Relaxed structures from a DFT study of cyclo[C(CHCH3)CHCHCHCH] adsorbed on Ni/Si-terminated NiSi(111)

They can include metastable forms and reference structures, such as a clean host or a free molecule. Learned potentials proposed many of the starting structures, and made any amorphous part.

A slab (C7H8Ni42Si48), relaxed in rev-vdW-DF2 with the first 51 atoms held:
105
Lattice="12.2077 0 0 -3.6401 9.4845 0 0 0 25" pbc="T T F"
Si 10.925 0.632 6
Si 5.643 3.794 6
Si 0.36 6.955 6
Ni 10.224 2.833 6.214
Ni 4.942 5.995 6.214
Ni -0.341 9.156 6.214
Si 5.426 0.475 6.349
Si 0.144 3.637 6.349
Si 7.069 6.798 6.349
Si 1.746 1.488 6.425
Si 8.671 4.65 6.425
Si 3.389 7.811 6.425
Ni 3.874 2.291 6.56
Ni -1.409 5.453 6.56
Ni 5.516 8.614 6.56
Si 8.455 1.331 6.774
Si 3.172 4.492 6.774
Si -2.11 7.654 6.774
Ni 6.365 2.25 7.511
Ni 1.083 5.412 7.511
Ni 8.008 8.573 7.511
Ni -0.119 1.743 7.78
Ni 6.806 4.905 7.78
Ni 1.523 8.066 7.78
Si 9.998 2.662 8.517
Si 4.716 5.824 8.517
Si -0.567 8.985 8.517
Ni 2.372 1.702 8.731
Ni 9.297 4.863 8.731
Ni 4.015 8.025 8.731
Si 6.102 0.357 8.942
Si 4.499 2.505 8.866
Si 0.82 3.518 8.942
Si -0.783 5.667 8.866
Si 7.745 6.68 8.942
Si 6.142 8.828 8.866
Ni 8.229 1.16 9.077
Ni 2.947 4.321 9.077
Ni -2.336 7.483 9.077
Si 0.603 0.2 9.291
Si 7.528 3.361 9.291
Si 2.246 6.522 9.291
Ni 10.721 1.119 10.028
Ni 5.438 4.28 10.028
Ni 0.156 7.441 10.028
Ni 4.236 0.612 10.296
Ni -1.046 3.773 10.296
Ni 5.879 6.934 10.296
Si 2.147 1.531 11.033
Si 9.072 4.692 11.033
Si 3.789 7.854 11.033
Ni 1.452 3.72 11.197
Ni 8.376 6.868 11.223
Ni 6.707 0.574 11.349
Si 8.851 1.35 11.418
Si 3.577 4.495 11.394
Si -1.694 7.646 11.444
Si 6.854 8.696 11.432
Si 5.197 2.388 11.529
Si -0.127 5.513 11.521
Ni 0.414 0.005 11.581
Ni 2.01 6.323 11.572
Ni 7.333 3.191 11.657
Si 1.298 8.52 11.735
Si -0.281 2.228 11.773
Si 6.58 5.401 11.753
Ni 4.447 6.3 12.518
Ni 9.797 3.104 12.562
Ni -0.808 9.451 12.603
Ni 4.965 8.896 12.744
Ni 3.289 2.616 12.849
Ni -2.047 5.714 12.918
Si 1.276 3.453 13.598
Si 8.138 6.639 13.604
Ni 0.42 5.675 13.742
Ni 7.382 8.848 13.676
Ni 5.784 2.663 13.781
Si 2.968 9.465 13.774
Si 8.104 3.886 13.894
Ni 6.285 5.205 13.917
Si 2.552 6.41 13.941
Ni 1.088 8.145 13.904
Si 0.933 0.033 13.989
Si 9.579 1.149 13.977
Ni -0.464 1.851 13.955
Si 4.137 4.44 13.973
Si -1.113 7.532 14.037
Si 4.222 0.947 14.195
Si -1.043 4.028 14.323
Si 5.756 7.358 14.279
C 7.126 0.693 15.511
C 8.451 1.499 15.507
C 8.055 2.993 15.629
C 6.032 1.691 15.809
C 6.571 2.974 15.872
C 4.604 1.281 16.077
H 3.511 9.332 16.219
H 6.038 3.831 16.286
H 9.067 1.204 16.374
H 4.022 2.175 16.36
H 8.629 3.545 16.39
H 1.283 8.719 16.783
C 4.413 0.159 17.094
H -0.296 9.405 17.199
H 4.799 0.451 18.085

A slab (C7H8Ni42Si48), relaxed in rev-vdW-DF2 with the first 51 atoms held:
105
Lattice="12.2077 0 0 -3.6401 9.4845 0 0 0 25" pbc="T T F"
Si 10.925 0.632 6
Si 5.643 3.794 6
Si 0.36 6.955 6
Ni 10.224 2.833 6.214
Ni 4.942 5.995 6.214
Ni -0.341 9.156 6.214
Si 5.426 0.475 6.349
Si 0.144 3.637 6.349
Si 7.069 6.798 6.349
Si 1.746 1.488 6.425
Si 8.671 4.65 6.425
Si 3.389 7.811 6.425
Ni 3.874 2.291 6.56
Ni -1.409 5.453 6.56
Ni 5.516 8.614 6.56
Si 8.455 1.331 6.774
Si 3.172 4.492 6.774
Si -2.11 7.654 6.774
Ni 6.365 2.25 7.511
Ni 1.083 5.412 7.511
Ni 8.008 8.573 7.511
Ni -0.119 1.743 7.78
Ni 6.806 4.905 7.78
Ni 1.523 8.066 7.78
Si 9.998 2.662 8.517
Si 4.716 5.824 8.517
Si -0.567 8.985 8.517
Ni 2.372 1.702 8.731
Ni 9.297 4.863 8.731
Ni 4.015 8.025 8.731
Si 6.102 0.357 8.942
Si 4.499 2.505 8.866
Si 0.82 3.518 8.942
Si -0.783 5.667 8.866
Si 7.745 6.68 8.942
Si 6.142 8.828 8.866
Ni 8.229 1.16 9.077
Ni 2.947 4.321 9.077
Ni -2.336 7.483 9.077
Si 0.603 0.2 9.291
Si 7.528 3.361 9.291
Si 2.246 6.522 9.291
Ni 10.721 1.119 10.028
Ni 5.438 4.28 10.028
Ni 0.156 7.441 10.028
Ni 4.236 0.612 10.296
Ni -1.046 3.773 10.296
Ni 5.879 6.934 10.296
Si 2.147 1.531 11.033
Si 9.072 4.692 11.033
Si 3.789 7.854 11.033
Ni 8.367 6.892 11.249
Ni 6.724 0.556 11.27
Ni 1.4 3.734 11.295
Si 8.876 1.325 11.427
Si 5.177 2.376 11.422
Si 3.549 4.477 11.416
Si -1.702 7.652 11.415
Si -0.103 5.547 11.46
Si 6.821 8.691 11.485
Ni 7.339 3.155 11.562
Ni 2.055 6.327 11.57
Ni -3.258 9.476 11.591
Si 6.657 5.382 11.73
Si -0.3 2.2 11.789
Si 1.302 8.544 11.771
Ni 9.817 3.117 12.532
Ni -0.827 9.44 12.525
Ni 4.503 6.235 12.552
Ni 3.28 2.584 12.807
Ni -1.983 5.775 12.845
Ni 4.931 8.891 12.856
Ni 5.815 2.423 13.611
Ni 0.549 5.757 13.64
Si 6.543 0.173 13.652
Si 8.19 6.602 13.671
Ni 7.346 8.791 13.74
Si 7.933 3.072 13.944
Si 4.375 4.242 13.916
Ni 6.56 4.914 13.878
Si 2.658 6.753 13.935
Si 0.924 0.003 13.962
Si 9.574 1.197 14.025
Ni -0.43 1.841 13.996
Si -0.892 4.068 14.05
Ni 1.022 8.27 13.953
Si 1.487 3.45 14.122
Si -1.101 7.538 14.058
Si 4.184 0.96 14.156
Si 5.764 7.174 14.266
C 3.421 6.261 15.628
C 3.582 4.712 15.653
C 2.278 3.911 15.89
C 4.83 6.832 15.96
H 3.158 1.945 16.313
H 1.533 4.574 16.369
H 2.709 6.565 16.421
H 4.781 7.778 16.523
C 4.771 4.544 16.564
C 5.465 5.694 16.71
C 2.452 2.671 16.761
H 1.492 2.15 16.896
H 5.087 3.577 16.959
H 6.404 5.793 17.257
H 2.847 2.93 17.758

A slab (C7H8Ni42Si48), relaxed in rev-vdW-DF2 with the first 51 atoms held:
105
Lattice="12.2077 0 0 -3.6401 9.4845 0 0 0 25" pbc="T T F"
Si 10.925 0.632 6
Si 5.643 3.794 6
Si 0.36 6.955 6
Ni 10.224 2.833 6.214
Ni 4.942 5.995 6.214
Ni -0.341 9.156 6.214
Si 5.426 0.475 6.349
Si 0.144 3.637 6.349
Si 7.069 6.798 6.349
Si 1.746 1.488 6.425
Si 8.671 4.65 6.425
Si 3.389 7.811 6.425
Ni 3.874 2.291 6.56
Ni -1.409 5.453 6.56
Ni 5.516 8.614 6.56
Si 8.455 1.331 6.774
Si 3.172 4.492 6.774
Si -2.11 7.654 6.774
Ni 6.365 2.25 7.511
Ni 1.083 5.412 7.511
Ni 8.008 8.573 7.511
Ni -0.119 1.743 7.78
Ni 6.806 4.905 7.78
Ni 1.523 8.066 7.78
Si 9.998 2.662 8.517
Si 4.716 5.824 8.517
Si -0.567 8.985 8.517
Ni 2.372 1.702 8.731
Ni 9.297 4.863 8.731
Ni 4.015 8.025 8.731
Si 6.102 0.357 8.942
Si 4.499 2.505 8.866
Si 0.82 3.518 8.942
Si -0.783 5.667 8.866
Si 7.745 6.68 8.942
Si 6.142 8.828 8.866
Ni 8.229 1.16 9.077
Ni 2.947 4.321 9.077
Ni -2.336 7.483 9.077
Si 0.603 0.2 9.291
Si 7.528 3.361 9.291
Si 2.246 6.522 9.291
Ni 10.721 1.119 10.028
Ni 5.438 4.28 10.028
Ni 0.156 7.441 10.028
Ni 4.236 0.612 10.296
Ni -1.046 3.773 10.296
Ni 5.879 6.934 10.296
Si 2.147 1.531 11.033
Si 9.072 4.692 11.033
Si 3.789 7.854 11.033
Ni 6.71 0.553 11.249
Ni 1.444 3.723 11.218
Ni 8.35 6.888 11.241
Si 8.859 1.342 11.407
Si 5.15 2.375 11.445
Si 3.574 4.525 11.409
Si -1.707 7.667 11.416
Ni 7.314 3.144 11.54
Si -0.118 5.523 11.515
Ni 2.018 6.317 11.535
Si 6.809 8.706 11.463
Ni 0.379 0.014 11.578
Si -0.3 2.234 11.795
Si 6.62 5.368 11.809
Si 1.301 8.537 11.809
Ni 9.795 3.138 12.51
Ni -0.818 9.474 12.552
Ni 4.443 6.268 12.681
Ni 4.911 8.962 12.838
Ni 3.286 2.656 12.869
Ni -2.008 5.784 12.874
Si 6.534 0.268 13.646
Ni 5.77 2.518 13.632
Si 1.283 3.504 13.639
Si 8.179 6.679 13.63
Ni 0.444 5.731 13.749
Ni 7.349 8.886 13.687
Si 2.508 6.648 13.806
Si 0.918 0.075 13.949
Si 7.905 3.179 13.892
Si 9.513 1.261 14.025
Ni -0.492 1.891 13.988
Ni 6.525 5.03 14.031
Si -1.131 7.582 14.049
Ni 1.033 8.298 14.03
Si 4.284 4.34 14.075
Si 4.182 1.002 14.208
Si 5.776 7.318 14.234
Si -1.083 4.083 14.251
C 4.16 4.726 15.989
H 3.271 5.346 16.186
C 5.4 5.543 16.179
C 5.453 7.041 16.163
H 4.554 7.599 16.46
H 4.937 2.776 16.61
C 6.673 5.098 16.56
H 3.168 2.913 16.656
H 6.947 4.058 16.727
C 4.105 3.46 16.841
C 6.761 7.382 16.753
C 7.484 6.232 16.929
H 7.111 8.402 16.907
H 8.518 6.169 17.266
H 4.157 3.708 17.913

A slab (C7H8Ni42Si48), relaxed in rev-vdW-DF2 with the first 51 atoms held:
105
Lattice="12.2077 0 0 -3.6401 9.4845 0 0 0 25" pbc="T T F"
Si 10.925 0.632 6
Si 5.643 3.794 6
Si 0.36 6.955 6
Ni 10.224 2.833 6.214
Ni 4.942 5.995 6.214
Ni -0.341 9.156 6.214
Si 5.426 0.475 6.349
Si 0.144 3.637 6.349
Si 7.069 6.798 6.349
Si 1.746 1.488 6.425
Si 8.671 4.65 6.425
Si 3.389 7.811 6.425
Ni 3.874 2.291 6.56
Ni -1.409 5.453 6.56
Ni 5.516 8.614 6.56
Si 8.455 1.331 6.774
Si 3.172 4.492 6.774
Si -2.11 7.654 6.774
Ni 6.365 2.25 7.511
Ni 1.083 5.412 7.511
Ni 8.008 8.573 7.511
Ni -0.119 1.743 7.78
Ni 6.806 4.905 7.78
Ni 1.523 8.066 7.78
Si 9.998 2.662 8.517
Si 4.716 5.824 8.517
Si -0.567 8.985 8.517
Ni 2.372 1.702 8.731
Ni 9.297 4.863 8.731
Ni 4.015 8.025 8.731
Si 6.102 0.357 8.942
Si 4.499 2.505 8.866
Si 0.82 3.518 8.942
Si -0.783 5.667 8.866
Si 7.745 6.68 8.942
Si 6.142 8.828 8.866
Ni 8.229 1.16 9.077
Ni 2.947 4.321 9.077
Ni -2.336 7.483 9.077
Si 0.603 0.2 9.291
Si 7.528 3.361 9.291
Si 2.246 6.522 9.291
Ni 10.721 1.119 10.028
Ni 5.438 4.28 10.028
Ni 0.156 7.441 10.028
Ni 4.236 0.612 10.296
Ni -1.046 3.773 10.296
Ni 5.879 6.934 10.296
Si 2.147 1.531 11.033
Si 9.072 4.692 11.033
Si 3.789 7.854 11.033
Ni 6.738 0.558 11.227
Ni 1.412 3.722 11.263
Ni 8.318 6.883 11.334
Si 8.881 1.358 11.429
Si 3.564 4.48 11.393
Si -0.096 5.553 11.432
Si -1.713 7.674 11.397
Si 6.832 8.736 11.416
Si 5.163 2.355 11.466
Ni 7.315 3.137 11.549
Ni 0.403 0.005 11.563
Ni 2.039 6.329 11.572
Si -0.337 2.212 11.785
Si 1.336 8.55 11.789
Si 6.607 5.32 11.868
Ni 9.738 3.161 12.644
Ni 4.459 6.255 12.57
Ni -0.788 9.457 12.562
Ni -1.994 5.765 12.743
Ni 3.264 2.574 12.84
Ni 4.968 8.917 12.827
Si 6.559 0.271 13.614
Ni 0.478 5.688 13.637
Ni 5.691 2.477 13.69
Si 1.226 3.463 13.655
Si 6.183 7.146 13.741
Ni 7.472 8.912 13.669
Si 1.003 0.259 13.903
Si 7.809 3.105 13.907
Si 2.584 6.433 13.928
Si 9.504 1.198 14.018
Ni -0.541 1.937 13.984
Si 4.093 4.328 13.985
Si -0.99 7.524 13.963
Ni 1.162 8.203 13.994
Si 8.808 7.053 14.108
Ni 6.245 4.958 14.221
Si 4.167 0.904 14.303
Si -1.166 4.216 14.28
C 8.422 6.219 15.871
C 6.932 5.991 15.979
C -1.738 4.59 16.143
C 9.025 4.878 16.147
C 8.007 3.955 16.333
C 6.707 4.618 16.259
H 6.263 6.776 16.34
H -1.176 5.517 16.357
H 8.8 6.988 16.571
H 8.139 2.922 16.653
H 5.802 4.21 16.706
H 10.457 2.505 16.822
H -0.207 3.335 17.051
C -1.298 3.47 17.093
H 10.627 3.708 18.131

A slab (C7H8Ni42Si48), relaxed in rev-vdW-DF2 with the first 51 atoms held:
105
Lattice="12.2077 0 0 -3.6401 9.4845 0 0 0 25" pbc="T T F"
Si 10.925 0.632 6
Si 5.643 3.794 6
Si 0.36 6.955 6
Ni 10.224 2.833 6.214
Ni 4.942 5.995 6.214
Ni -0.341 9.156 6.214
Si 5.426 0.475 6.349
Si 0.144 3.637 6.349
Si 7.069 6.798 6.349
Si 1.746 1.488 6.425
Si 8.671 4.65 6.425
Si 3.389 7.811 6.425
Ni 3.874 2.291 6.56
Ni -1.409 5.453 6.56
Ni 5.516 8.614 6.56
Si 8.455 1.331 6.774
Si 3.172 4.492 6.774
Si -2.11 7.654 6.774
Ni 6.365 2.25 7.511
Ni 1.083 5.412 7.511
Ni 8.008 8.573 7.511
Ni -0.119 1.743 7.78
Ni 6.806 4.905 7.78
Ni 1.523 8.066 7.78
Si 9.998 2.662 8.517
Si 4.716 5.824 8.517
Si -0.567 8.985 8.517
Ni 2.372 1.702 8.731
Ni 9.297 4.863 8.731
Ni 4.015 8.025 8.731
Si 6.102 0.357 8.942
Si 4.499 2.505 8.866
Si 0.82 3.518 8.942
Si -0.783 5.667 8.866
Si 7.745 6.68 8.942
Si 6.142 8.828 8.866
Ni 8.229 1.16 9.077
Ni 2.947 4.321 9.077
Ni -2.336 7.483 9.077
Si 0.603 0.2 9.291
Si 7.528 3.361 9.291
Si 2.246 6.522 9.291
Ni 10.721 1.119 10.028
Ni 5.438 4.28 10.028
Ni 0.156 7.441 10.028
Ni 4.236 0.612 10.296
Ni -1.046 3.773 10.296
Ni 5.879 6.934 10.296
Si 2.147 1.531 11.033
Si 9.072 4.692 11.033
Si 3.789 7.854 11.033
Ni 6.713 0.557 11.25
Ni 1.447 3.729 11.222
Ni 8.35 6.888 11.235
Si 8.861 1.346 11.407
Si 5.146 2.376 11.437
Si 3.576 4.536 11.409
Si -1.708 7.668 11.413
Ni 7.31 3.146 11.533
Si -0.117 5.524 11.511
Ni 2.02 6.324 11.538
Si 6.81 8.707 11.466
Ni 0.38 0.016 11.586
Si -0.297 2.236 11.794
Si 6.613 5.371 11.832
Si 1.297 8.544 11.796
Ni 9.803 3.14 12.508
Ni -0.82 9.471 12.553
Ni 4.443 6.266 12.726
Ni 4.908 8.964 12.836
Ni 3.287 2.643 12.86
Ni -2.006 5.785 12.868
Si 6.521 0.256 13.638
Ni 5.764 2.501 13.619
Si 1.291 3.518 13.635
Si 8.177 6.689 13.6
Ni 0.449 5.742 13.747
Ni 7.352 8.891 13.698
Si 2.519 6.648 13.848
Si 7.901 3.16 13.85
Si 0.923 0.076 13.962
Si 9.521 1.26 14.025
Ni -0.484 1.896 13.988
Ni 1.026 8.294 14
Si 4.271 4.315 14.063
Ni 6.529 5.032 14.091
Si -1.134 7.582 14.05
Si 4.166 0.998 14.245
Si -1.077 4.091 14.254
Si 5.776 7.354 14.259
C 4.246 4.746 15.996
C 5.595 5.437 16.098
C 5.348 6.938 16.124
C 6.803 4.795 16.303
H 8.958 4.966 16.413
C 3.288 5.819 16.363
C 3.897 7.036 16.422
H 6.746 3.712 16.463
H 8.111 6.523 16.528
H 4.159 3.802 16.556
H 2.231 5.635 16.555
H 3.392 7.98 16.63
C 8.054 5.46 16.803
H 6.001 7.519 16.793
H 8.094 5.391 17.905
